Relaxed crystal structures

MnZrF6·5H2O (C2), relaxed in r2SCAN+U+rVV10:
{"group": "C2", "cell": {"a": 15.563, "b": 7.481, "c": 8.669, "beta": 122.87}, "sites": [["Mn", "4c", 0.2283, 0.0003, 0.7709], ["Zr", "2a", 0, 0.2497, 0], ["Zr", "2a", 0, 0.7513, 0], ["O", "4c", 0.1225, 0.4879, 0.5029], ["O", "4c", 0.1286, 0.7691, 0.7163], ["O", "4c", 0.1281, 0.2261, 0.7119], ["O", "4c", 0.2061, 0.9986, 0.5086], ["O", "4c", 0.245, 0.5002, 0.9466], ["H", "4c", 0.066, 0.2132, 0.7157], ["H", "4c", 0.0675, 0.7904, 0.7212], ["H", "4c", 0.076, 0.4896, 0.3689], ["H", "4c", 0.1146, 0.3109, 0.6129], ["H", "4c", 0.1143, 0.603, 0.5467], ["H", "4c", 0.1407, 0.9763, 0.3957], ["H", "4c", 0.1695, 0.6786, 0.812], ["H", "4c", 0.1942, 0.0016, 0.0612], ["H", "4c", 0.2064, 0.393, 0.8783], ["H", "4c", 0.239, 0.4906, 0.515], ["F", "4c", 0.0096, 0.5012, 0.1434], ["F", "4c", 0.0203, 0.1837, 0.2437], ["F", "4c", 0.0247, 0.8185, 0.2483], ["F", "4c", 0.0897, 1.0001, 0.0684], ["F", "4c", 0.1501, 0.6865, 0.1138], ["F", "4c", 0.1503, 0.3148, 0.1131]]}

MnZrF6 (R-3), relaxed in r2SCAN+U+rVV10:
{"group": "R-3", "cell": {"a": 5.207, "c": 14.649}, "sites": [["Zr", "3a", 0, 0, 0], ["Mn", "3b", 0, 0, 0.5], ["F", "18f", 0.2987, 0.3268, 0.0806]]}

RbMnZrF7 (Cmcm), relaxed in r2SCAN+U+rVV10:
{"group": "Cmcm", "cell": {"a": 6.645, "b": 10.871, "c": 8.279}, "sites": [["Rb", "4a", 0, 0, 0], ["Zr", "4c", 0, 0.3079, 0.25], ["Mn", "4c", 0, 0.6923, 0.25], ["F", "4c", 0, 0.4956, 0.25], ["F", "8g", 0.3021, 0.3587, 0.25], ["F", "8g", 0.1831, 0.15, 0.25], ["F", "8f", 0, 0.2969, 0.0057]]}

Cs2MnZrNb2O6F6 (C2/m), relaxed in r2SCAN+U+rVV10:
{"group": "C2/m", "cell": {"a": 13.08, "b": 7.511, "c": 7.551, "beta": 125.54}, "sites": [["Cs", "4i", 0.3905, 0, 0.1697], ["Mn", "2a", 0, 0, 0], ["Zr", "2c", 0, 0, 0.5], ["Nb", "4f", 0.25, 0.25, 0.5], ["O", "4i", 0.2981, 0, 0.5348], ["O", "8j", 0.1226, 0.1946, 0.5424], ["F", "4i", 0.0839, 0, 0.835], ["F", "8j", 0.1248, 0.2131, 0.1754]]}

Cs2MnZrTa2O6F6 (C2/m), relaxed in r2SCAN+U+rVV10:
{"group": "C2/m", "cell": {"a": 13.094, "b": 7.52, "c": 7.54, "beta": 125.78}, "sites": [["Cs", "4i", 0.3903, 0, 0.1728], ["Mn", "2a", 0, 0, 0], ["Zr", "2c", 0, 0, 0.5], ["Ta", "4f", 0.25, 0.25, 0.5], ["O", "4i", 0.297, 0, 0.5306], ["O", "8j", 0.1226, 0.1942, 0.5432], ["F", "4i", 0.0841, 0, 0.8375], ["F", "8j", 0.1242, 0.2158, 0.1764]]}

Rb2MnZr3O2F12 (Imm2), relaxed in r2SCAN+U+rVV10:
{"group": "Imm2", "cell": {"a": 8.072, "b": 6.684, "c": 10.938}, "sites": [["Rb", "4c", 0.2476, 0, 0], ["Zr", "2a", 0, 0, 0.3121], ["Zr", "2b", 0, 0.5, 0.7977], ["Zr", "2b", 0, 0.5, 0.1891], ["Mn", "2a", 0, 0, 0.6942], ["O", "4c", 0.2464, 0, 0.2911], ["F", "4c", 0.256, 0, 0.7053], ["F", "2a", 0, 0, 0.4954], ["F", "2b", 0, 0.5, 0.0036], ["F", "4d", 0, 0.3182, 0.3496], ["F", "4d", 0, 0.1966, 0.1436], ["F", "4d", 0, 0.1998, 0.8571], ["F", "4d", 0, 0.3118, 0.6421]]}

KMnZrF7 (C2/m), relaxed in r2SCAN+U+rVV10:
{"group": "C2/m", "cell": {"a": 10.521, "b": 6.615, "c": 8.168, "beta": 90.49}, "sites": [["K", "2a", 0, 0, 0], ["K", "2c", 0, 0, 0.5], ["Mn", "4i", 0.3082, 0, 0.2513], ["Zr", "4i", 0.3091, 0, 0.747], ["F", "4i", 0.2663, 0, 0.5037], ["F", "4i", 0.3225, 0, 0.9942], ["F", "4i", 0.4952, 0, 0.681], ["F", "8j", 0.1358, 0.1986, 0.2379], ["F", "8j", 0.1463, 0.1836, 0.7616]]}

RbMnZrF7 (C2/m), relaxed in r2SCAN+U+rVV10:
{"group": "C2/m", "cell": {"a": 10.811, "b": 6.631, "c": 8.263, "beta": 90.14}, "sites": [["Rb", "2a", 0, 0, 0], ["Rb", "2c", 0, 0, 0.5], ["Mn", "4i", 0.3085, 0, 0.2502], ["Zr", "4i", 0.309, 0, 0.7473], ["F", "4i", 0.2811, 0, 0.5044], ["F", "4i", 0.314, 0, 0.993], ["F", "4i", 0.4953, 0, 0.7069], ["F", "8j", 0.1398, 0.1983, 0.2438], ["F", "8j", 0.1501, 0.1836, 0.7564]]}

Rb4Mn3ZrO2F10 (P4/mmm), relaxed in r2SCAN+rVV10:
{"group": "P4/mmm", "cell": {"a": 4.176, "c": 17.048}, "sites": [["Zr", "1a", 0, 0, 0], ["O", "2f", 0, 0.5, 0], ["F", "2g", 0, 0, 0.1256], ["Rb", "2h", 0.5, 0.5, 0.125], ["Mn", "2g", 0, 0, 0.2518], ["F", "4i", 0, 0.5, 0.2515], ["F", "2g", 0, 0, 0.3757], ["Rb", "2h", 0.5, 0.5, 0.3754], ["Mn", "1b", 0, 0, 0.5], ["F", "2e", 0, 0.5, 0.5]]}

Rb6Mn2ZrO2F10 (I4/mmm), relaxed in r2SCAN+U+rVV10:
{"group": "I4/mmm", "cell": {"a": 4.174, "c": 41.726}, "sites": [["Zr", "2a", 0, 0, 0], ["O", "4c", 0, 0.5, 0], ["F", "4e", 0, 0, 0.051], ["Rb", "4e", 0, 0, 0.4506], ["Mn", "4e", 0, 0, 0.3329], ["F", "8g", 0, 0.5, 0.1671], ["F", "4e", 0, 0, 0.282], ["F", "4e", 0, 0, 0.3836], ["Rb", "4e", 0, 0, 0.1181], ["Rb", "4e", 0, 0, 0.216]]}

K5MnZrTaO5F6 (P4/nmm), relaxed in r2SCAN+U+rVV10:
{"group": "P4/nmm", "origin": 2, "cell": {"a": 5.734, "c": 17.467}, "sites": [["Mn", "2a", 0.75, 0.25, 0], ["F", "4d", 0, 0, 0], ["F", "4f", 0.75, 0.25, 0.1222], ["K", "2c", 0.25, 0.25, 0.1124], ["K", "2c", 0.25, 0.25, 0.8858], ["K", "4f", 0.75, 0.25, 0.2701], ["K", "2b", 0.75, 0.25, 0.5], ["Zr", "2c", 0.25, 0.25, 0.3846], ["Ta", "2c", 0.25, 0.25, 0.612], ["O", "2c", 0.25, 0.25, 0.5029], ["O", "8j", 0.5071, 0.5071, 0.3783], ["F", "2c", 0.25, 0.25, 0.261], ["F", "2c", 0.25, 0.25, 0.7354]]}

K6MnZrTiO4F8 (C2/m), relaxed in r2SCAN+rVV10:
{"group": "C2/m", "cell": {"a": 5.653, "b": 40.27, "c": 5.653, "beta": 90.01}, "sites": [["Mn", "2a", 0, 0, 0], ["Mn", "2d", 0, 0.5, 0.5], ["F", "4i", 0.3029, 0, 0.1971], ["F", "4i", 0.8039, 0, 0.3039], ["F", "4g", 0, 0.0535, 0], ["K", "4g", 0, 0.1193, 0], ["K", "4g", 0, 0.2149, 0], ["F", "4g", 0, 0.2798, 0], ["Zr", "4g", 0, 0.3324, 0], ["F", "4g", 0, 0.3851, 0], ["K", "4g", 0, 0.4489, 0], ["K", "4h", 0, 0.0522, 0.5], ["F", "4h", 0, 0.1173, 0.5], ["Ti", "4h", 0, 0.1676, 0.5], ["F", "4h", 0, 0.2177, 0.5], ["K", "4h", 0, 0.2841, 0.5], ["K", "4h", 0, 0.3806, 0.5], ["F", "4h", 0, 0.4464, 0.5], ["O", "8j", 0.2582, 0.3325, 0.2583], ["O", "8j", 0.7418, 0.3325, 0.2583]]}

K5MnZrNbO5F6 (P-421m), relaxed in r2SCAN+rVV10:
{"group": "P-42_1m", "cell": {"a": 5.712, "c": 17.604}, "sites": [["Mn", "2a", 0, 0, 0], ["F", "4e", 0.2955, 0.7955, 0.0008], ["F", "4d", 0, 0, 0.1215], ["K", "2c", 0, 0.5, 0.115], ["K", "2c", 0, 0.5, 0.8827], ["K", "4d", 0, 0, 0.2698], ["K", "2b", 0, 0, 0.5], ["Zr", "2c", 0, 0.5, 0.3849], ["Nb", "2c", 0, 0.5, 0.611], ["O", "2c", 0, 0.5, 0.5026], ["O", "4e", 0.2571, 0.7571, 0.3786], ["O", "4e", 0.2429, 0.7429, 0.6214], ["F", "2c", 0, 0.5, 0.2624], ["F", "2c", 0, 0.5, 0.735]]}

K5MnZrNbO5F6 (P-421m), relaxed in r2SCAN+U+rVV10:
{"group": "P-42_1m", "cell": {"a": 5.712, "c": 17.629}, "sites": [["Mn", "2a", 0, 0, 0], ["F", "4e", 0.2994, 0.7994, 0.0008], ["F", "4d", 0, 0, 0.1218], ["K", "2c", 0, 0.5, 0.1157], ["K", "2c", 0, 0.5, 0.882], ["K", "4d", 0, 0, 0.2701], ["K", "2b", 0, 0, 0.5], ["Zr", "2c", 0, 0.5, 0.3851], ["Nb", "2c", 0, 0.5, 0.6108], ["O", "2c", 0, 0.5, 0.5026], ["O", "4e", 0.2571, 0.7571, 0.3788], ["O", "4e", 0.2429, 0.7429, 0.6213], ["F", "2c", 0, 0.5, 0.2628], ["F", "2c", 0, 0.5, 0.7347]]}

K5MnZrNbO5F6 (P-421m), relaxed in r2SCAN+U+rVV10:
{"group": "P-42_1m", "cell": {"a": 5.701, "c": 17.817}, "sites": [["Mn", "2a", 0, 0, 0], ["F", "4e", 0.3007, 0.8007, 0], ["F", "4d", 0, 0, 0.1207], ["K", "2c", 0, 0.5, 0.1155], ["K", "2c", 0, 0.5, 0.8835], ["K", "4d", 0, 0, 0.267], ["K", "2b", 0, 0, 0.5], ["Zr", "2c", 0, 0.5, 0.3828], ["Nb", "2c", 0, 0.5, 0.6328], ["F", "2c", 0, 0.5, 0.5005], ["O", "4e", 0.2558, 0.7558, 0.3826], ["O", "4e", 0.2442, 0.7442, 0.6174], ["F", "2c", 0, 0.5, 0.2635], ["O", "2c", 0, 0.5, 0.7347]]}

K5MnZrNbO5F6 (P4), relaxed in r2SCAN+U+rVV10:
{"group": "P4", "cell": {"a": 5.696, "c": 17.756}, "sites": [["K", "1a", 0, 0, 0], ["K", "1b", 0.5, 0.5, 0.0023], ["F", "2c", 0, 0.5, 0.0006], ["F", "1a", 0, 0, 0.144], ["F", "1b", 0.5, 0.5, 0.1465], ["K", "2c", 0, 0.5, 0.15], ["Zr", "1a", 0, 0, 0.2655], ["Nb", "1b", 0.5, 0.5, 0.2697], ["O", "4d", 0.257, 0.257, 0.2589], ["O", "1a", 0, 0, 0.3823], ["O", "1b", 0.5, 0.5, 0.3772], ["K", "2c", 0, 0.5, 0.3802], ["Nb", "1a", 0, 0, 0.4896], ["Zr", "1b", 0.5, 0.5, 0.4938], ["O", "4d", 0.2423, 0.2435, 0.5007], ["F", "1a", 0, 0, 0.6139], ["F", "1b", 0.5, 0.5, 0.6156], ["K", "2c", 0, 0.5, 0.613], ["Mn", "1a", 0, 0, 0.7361], ["Mn", "1b", 0.5, 0.5, 0.7385], ["F", "4d", 0.3026, 0.1978, 0.7354], ["F", "1a", 0, 0, 0.8567], ["F", "1b", 0.5, 0.5, 0.8583], ["K", "2c", 0, 0.5, 0.8532]]}
